Relaxed structures: amorphous Si52Sr35Al13 oxide

A learned potential made each cell by melting and quenching, and DFT then relaxed it at 0 K.

A cell of the glass, with its volume free (Al4O60Si20Sr14), relaxed in r2SCAN+rVV10:
98
Lattice="11.4678 0 0 0 11.4678 0 0 0 11.4678" pbc="T T T"
O 1.762 2.734 0.043
O 7.133 9.581 0.145
O 10.32 3.114 0.318
O 2.855 0.293 0.602
O 9.1 0.66 0.576
O 1.009 9.623 0.558
O 0.223 0.837 0.729
Si 2.167 8.557 0.792
Si 10.142 1.741 1.123
O 7.935 7.305 1.312
O 3.048 4.633 1.382
O 3.58 9.061 1.387
Al 0.363 10.775 1.634
O 5.852 0.412 1.767
Sr 11.249 4.716 1.931
Sr 4.496 6.739 1.901
O 1.622 7.429 1.889
Sr 8.029 10.644 2.199
O 4.042 2.375 2.271
O 6.478 5.391 2.536
Si 7.796 6.377 2.636
O 10.511 10.101 2.64
O 10.194 2.044 2.719
Si 3.121 3.618 2.748
Si 5.321 1.482 2.853
O 9.118 5.524 2.939
O 1.648 3.29 3.221
O 1.203 11.107 3.205
O 6.421 2.668 3.252
Si 1.712 7.507 3.519
Al 5.804 4.257 3.741
O 4.059 4.581 3.695
O 7.271 7.492 3.732
Sr 3.521 10.286 3.747
O 0.97 6.08 3.844
O 3.24 7.564 3.995
Si 0.036 10.144 3.967
Sr 8.65 3.399 4.058
O 0.84 8.722 4.133
O 4.862 0.74 4.2
O 7.39 10.051 4.515
Sr 0.516 1.725 4.831
Si 7.401 8.528 4.973
O 11.06 4.238 5.213
O 6.281 4.678 5.32
Si 0.424 5.616 5.285
O 10.998 10.862 5.267
Sr 4.326 6.168 5.816
O 8.723 8.088 5.819
O 11.019 6.827 5.896
O 6.066 8.264 5.917
O 9.62 2.375 6.132
O 3.833 10.3 6.091
O 1.762 5.401 6.248
Sr 6.029 11.399 6.172
O 8.901 5.391 6.331
Si 9.516 6.886 6.539
Al 10.009 4.071 6.776
O 1.615 0.969 7.216
Si 3.228 9.684 7.439
O 7.338 1.508 7.457
O 1.764 9.118 7.487
Si 8.874 1.897 7.566
Sr 6.906 4.567 7.595
Si 5.989 8.382 7.592
Sr 11.33 10.473 7.621
Si 1.322 5.1 7.807
O 4.462 4.523 7.926
O 11.243 4.704 7.87
O 4.327 8.483 7.896
O 6.244 6.869 8.075
O 9.63 7.186 8.098
O 6.697 9.714 8.111
O 9.047 3.42 8.232
O 9.814 0.917 8.438
O 1.97 3.706 8.357
Si 2.537 0.806 8.497
O 3.406 10.885 8.647
O 1.806 6.302 8.728
O 3.73 1.95 8.796
Si 3.542 3.557 8.779
O 9.962 9.461 9.38
Sr 4.309 6.655 9.541
Sr 11.092 2.828 9.582
Si 9.704 7.897 9.565
O 1.472 0.886 9.805
Sr 8.236 10.955 9.77
O 8.25 7.59 10.243
O 3.609 4.209 10.321
Al 1.054 6.713 10.261
O 10.89 7.159 10.386
O 2.395 7.657 10.923
O 1.158 5.152 11.116
O 5.733 7.345 11.317
Si 1.713 1.112 11.423
Si 2.409 4.191 11.428
Si 7.225 7.959 11.449
Sr 4.805 10.617 11.429

A cell of the glass, with its volume free (Al6O62Si20Sr13), relaxed in r2SCAN+rVV10:
101
Lattice="11.4811 0 0 0 11.4811 0 0 0 11.4811" pbc="T T T"
O 10.941 0.954 0.003
Si 10.707 4.452 0.027
O 0.764 3.922 0.091
Sr 5.15 4.369 0.342
O 8.168 1.654 0.534
O 6.444 6.398 0.454
O 5.413 1.899 0.647
O 2.524 1.922 0.711
O 0.041 8.034 0.927
O 6.317 9.553 1.308
O 10.06 4.557 1.481
O 3.591 6.007 1.489
Sr 0.827 0.002 1.602
Sr 7.564 7.411 2.412
Si 11.297 8.134 2.545
O 6.883 0.332 2.724
Sr 4.152 1.294 2.792
Si 6.25 10.285 2.799
Al 10.591 5.28 2.936
Si 4.265 6.069 2.934
O 10.161 6.999 2.875
O 5.043 4.561 3.022
O 0.815 5.075 3.174
O 11.012 9.578 3.165
O 6.834 2.791 3.274
O 5.319 7.177 3.333
O 1.229 7.66 3.338
O 4.74 10.412 3.304
O 2.046 0.697 3.728
O 7.255 9.411 3.686
Si 7.19 1.348 3.985
Si 6.284 4.131 3.976
O 7.421 5.328 3.954
Si 1.56 6.194 4.031
O 3.145 6.003 4.156
O 9.885 4.807 4.468
O 8.635 1.308 4.637
Sr 9.299 10.442 4.903
O 6 1.045 5.074
Si 8.612 5.595 5.061
Si 1.408 0.904 5.189
Sr 5.199 8.698 5.211
O 11.366 0.351 5.267
O 8.668 7.201 5.339
Sr 1.106 9.255 5.447
O 5.913 3.81 5.496
O 0.943 6.371 5.546
Sr 10.435 2.64 5.763
O 1.481 2.362 5.864
O 2.224 11.302 6.233
O 7.586 9.421 6.354
O 8.284 4.925 6.478
Al 5.708 0.485 6.687
Si 7.954 7.945 6.676
O 4.735 10.493 6.711
O 3.007 8.24 6.796
Al 6.894 3.92 6.912
O 6.572 7.072 6.971
Si 0.776 5.864 7.089
O 10.851 9.496 7.12
O 0.094 4.443 7.322
Si 3.422 11.223 7.316
O 4.173 1.22 7.555
O 7.001 0.495 7.79
O 8.021 2.875 7.75
Sr 2.621 3.302 7.773
O 2.266 5.901 7.828
O 11.374 6.973 7.858
O 8.983 7.679 7.925
O 5.791 4.683 8.012
Si 3.085 7.35 8.109
Si 10.491 8.332 8.136
Si 5.992 6.254 8.268
O 4.574 6.902 8.641
Si 7.732 1.577 8.698
Sr 9.495 5.06 8.651
O 2.836 10.677 8.709
O 9.133 1.111 9.361
O 7.163 6.319 9.425
O 2.465 7.969 9.504
Sr 0.169 11.391 9.484
O 1.683 2.048 9.665
O 10.692 8.674 9.705
O 6.699 2.115 9.89
Al 2.78 9.585 10.139
Sr 3.913 0.885 10.347
O 6.6 8.653 10.365
O 9.81 3.516 10.548
O 3.108 4.016 10.546
O 10.862 5.92 10.74
Si 7.225 7.215 10.82
O 4.336 9.863 10.908
O 6.456 11.303 10.895
Al 9.558 1.779 10.979
Si 1.969 2.914 11.033
Al 10.419 7.634 11.097
O 1.662 10.426 11.098
Si 5.907 9.816 11.242
Sr 2.001 6.209 11.303
Si 6.739 1.371 11.397
O 8.716 7.505 11.397

A cell of the glass, with its volume free (Al4O60Si20Sr14), relaxed in r2SCAN+rVV10:
98
Lattice="11.1897 0 0 0 11.1897 0 0 0 11.1897" pbc="T T T"
O 2.877 5.294 0.055
Sr 1.747 0.838 0.301
Si 9.12 0.389 0.441
Si 7.655 7.307 0.528
O 9.156 2.011 0.732
Sr 10.872 8.78 0.746
O 0.322 3.395 0.76
Al 1.355 4.867 0.92
Sr 5.777 10.156 1.004
O 0.301 6.265 1.059
O 2.832 8.111 1.17
O 3.487 2.447 1.293
O 9.227 4.486 1.254
Si 5.124 2.468 1.372
O 6.303 7.616 1.359
Si 10.101 3.138 1.485
O 5.676 3.979 1.564
O 8.809 7.105 1.71
Al 10.037 5.91 1.915
Sr 4.396 6.13 1.888
O 9.044 10.78 1.865
O 3.633 10.472 2.067
O 5.746 1.464 2.44
Si 2.612 9.273 2.372
O 1.075 9.707 2.447
O 2.136 4.419 2.483
O 1.396 1.772 2.608
Si 2.598 2.815 2.677
O 10.007 2.898 3.12
O 6.852 9.909 3.249
Si 8.391 10.349 3.362
O 10.408 5.432 3.568
O 3.18 8.454 3.728
Sr 0.075 0.269 3.834
Sr 7.391 7.449 3.944
O 9.351 9.186 3.929
O 3.516 2.833 3.984
Si 9.527 4.17 4.108
Sr 4.531 0.19 4.202
O 8.684 0.544 4.226
Sr 5.9 3.482 4.228
O 8.014 4.578 4.256
O 5.361 5.939 4.263
O 1.011 7.162 4.679
O 2.237 0.003 4.887
Sr 1.493 4.749 4.907
Si 2.402 7.819 5.02
O 10.22 3.771 5.575
O 3.239 6.556 5.635
Al 8.039 0.744 5.795
Si 4.799 6.055 5.776
Sr 10.469 8.146 5.934
O 6.894 2.116 6.069
Si 1.777 10.489 6.223
O 2.329 8.901 6.271
O 0.165 10.443 6.322
O 7.307 10.486 6.283
O 4.667 4.523 6.398
O 8.148 8.027 6.457
O 4.582 10.812 6.601
O 5.61 7.012 6.748
O 3.945 2.243 7.004
Si 9.842 4.379 7.069
O 8.916 1.407 7.236
O 9.935 5.945 7.168
Si 7.823 9.362 7.265
O 2.091 3.799 7.374
Si 3.837 0.712 7.479
Si 7.683 2.455 7.454
O 8.266 3.984 7.541
O 2.289 0.074 7.609
Si 3.783 3.86 7.66
Sr 4.391 8.745 7.988
O 10.744 3.468 8.07
Sr 7.529 6.404 8.115
O 9.097 9.828 8.272
Sr 10.94 0.465 8.455
O 3.579 5.433 8.492
O 6.808 9.085 8.566
Si 1.075 3.558 8.669
O 6.857 2.209 8.835
O 4.505 0.711 9.017
O 4.597 3.399 9.078
O 1.349 2.202 9.441
Si 5.33 2.021 9.455
O 1.157 4.987 9.486
Si 2.591 5.787 9.714
O 2.484 7.412 9.738
Al 8.035 9.758 9.704
O 4.311 9.175 10.398
O 7.493 6.148 10.597
O 1.626 9.715 10.639
O 7.826 0.019 10.692
Si 2.838 8.681 10.771
O 8.323 8.602 10.941
O 10.471 11.148 10.894
O 5.615 1.952 11.048
Sr 7.43 3.854 11.045

A cell of the glass, with its volume free (Al4O60Si20Sr14), relaxed in r2SCAN+rVV10:
98
Lattice="11.4733 0 0 0 11.4733 0 0 0 11.4733" pbc="T T T"
Si 4.747 3.06 0.138
O 3.489 10.574 0.15
O 4.065 6.784 0.301
O 10.571 7.819 0.395
O 3.195 3.222 0.547
O 9.887 3.862 0.46
O 5.813 4.15 0.637
Si 9.399 8.931 0.705
Si 6.472 0.536 0.789
Sr 0.92 3.791 0.783
O 1.445 6.357 0.788
O 5.222 1.606 0.866
O 10.083 10.39 1.016
O 11.452 1.133 1.18
O 1.214 10.064 1.243
O 5.804 10.631 1.413
O 7.723 1.21 1.537
O 8.297 5.78 1.532
Si 4.233 10.336 1.604
Al 0.033 6.986 1.673
O 6.128 7.29 1.663
Si 11.451 11.067 1.691
Si 9.463 4.648 1.803
Si 4.547 7.267 1.788
O 8.648 8.462 2.059
O 3.946 8.77 2.068
O 10.863 5.432 2.275
Al 7.649 7.109 2.468
O 3.46 11.169 2.747
Sr 6.57 3.123 2.822
O 3.981 6.261 2.911
O 8.941 3.718 3
O 0.188 7.88 3.106
O 11.393 10.935 3.298
Sr 9.725 1.457 3.369
O 4.143 2.39 3.906
Sr 1.861 9.321 3.897
Al 4.176 0.61 4.043
O 5.788 0.093 4.134
Sr 9.734 9.21 4.064
O 7.549 7.058 4.2
O 8.433 11.079 4.229
Si 3.771 6.351 4.547
Si 7.192 0.372 4.846
O 7.508 1.955 4.811
Sr 0.059 5.968 4.797
O 1.784 3.304 4.886
O 2.362 6.956 4.917
Si 3.43 3.295 5.026
O 3.993 4.802 5.087
O 5.025 7.227 5.089
O 10.826 2.364 5.388
O 3.278 0.149 5.479
Si 6.597 7.187 5.506
O 10.825 7.989 5.787
Si 0.746 2.693 6.037
O 6.897 8.612 6.223
O 3.666 2.592 6.506
Sr 8.774 3.002 6.516
O 9.764 5.197 6.477
O 6.818 5.916 6.483
O 7.059 11.329 6.456
Si 3.017 1.051 6.788
O 1.382 1.346 6.778
O 9.149 9.711 6.883
Si 7.513 9.857 7.052
O 0.807 3.838 7.23
Si 10.309 8.561 7.169
O 6.589 3.457 7.569
Si 6.659 5.033 7.869
Si 9.55 5.728 7.947
O 9.634 7.357 8.11
O 11.46 9.176 8.076
O 3.565 0.623 8.204
Sr 11.219 0.031 8.371
Sr 5.944 1.24 8.496
O 10.314 2.535 8.546
Sr 3.462 4.392 8.617
O 7.013 9.891 8.571
Si 11.465 3.641 8.702
O 8.135 5.295 8.662
O 5.529 5.604 8.842
O 10.787 5.166 8.934
O 9.248 11.399 9.51
Sr 0.148 7.441 9.679
O 1.118 3.248 9.789
O 2.319 6.098 9.794
O 4.729 2.737 10.001
Al 7.934 10.414 9.965
O 1.269 10.87 10.191
Sr 2.677 1.346 10.406
O 6.853 0.19 10.711
O 2.161 8.42 10.87
Sr 6.711 6.022 10.952
O 8.353 9.028 10.96
Sr 9.43 1.637 11.142
Si 2.557 6.839 11.169
Si 1.98 9.974 11.279
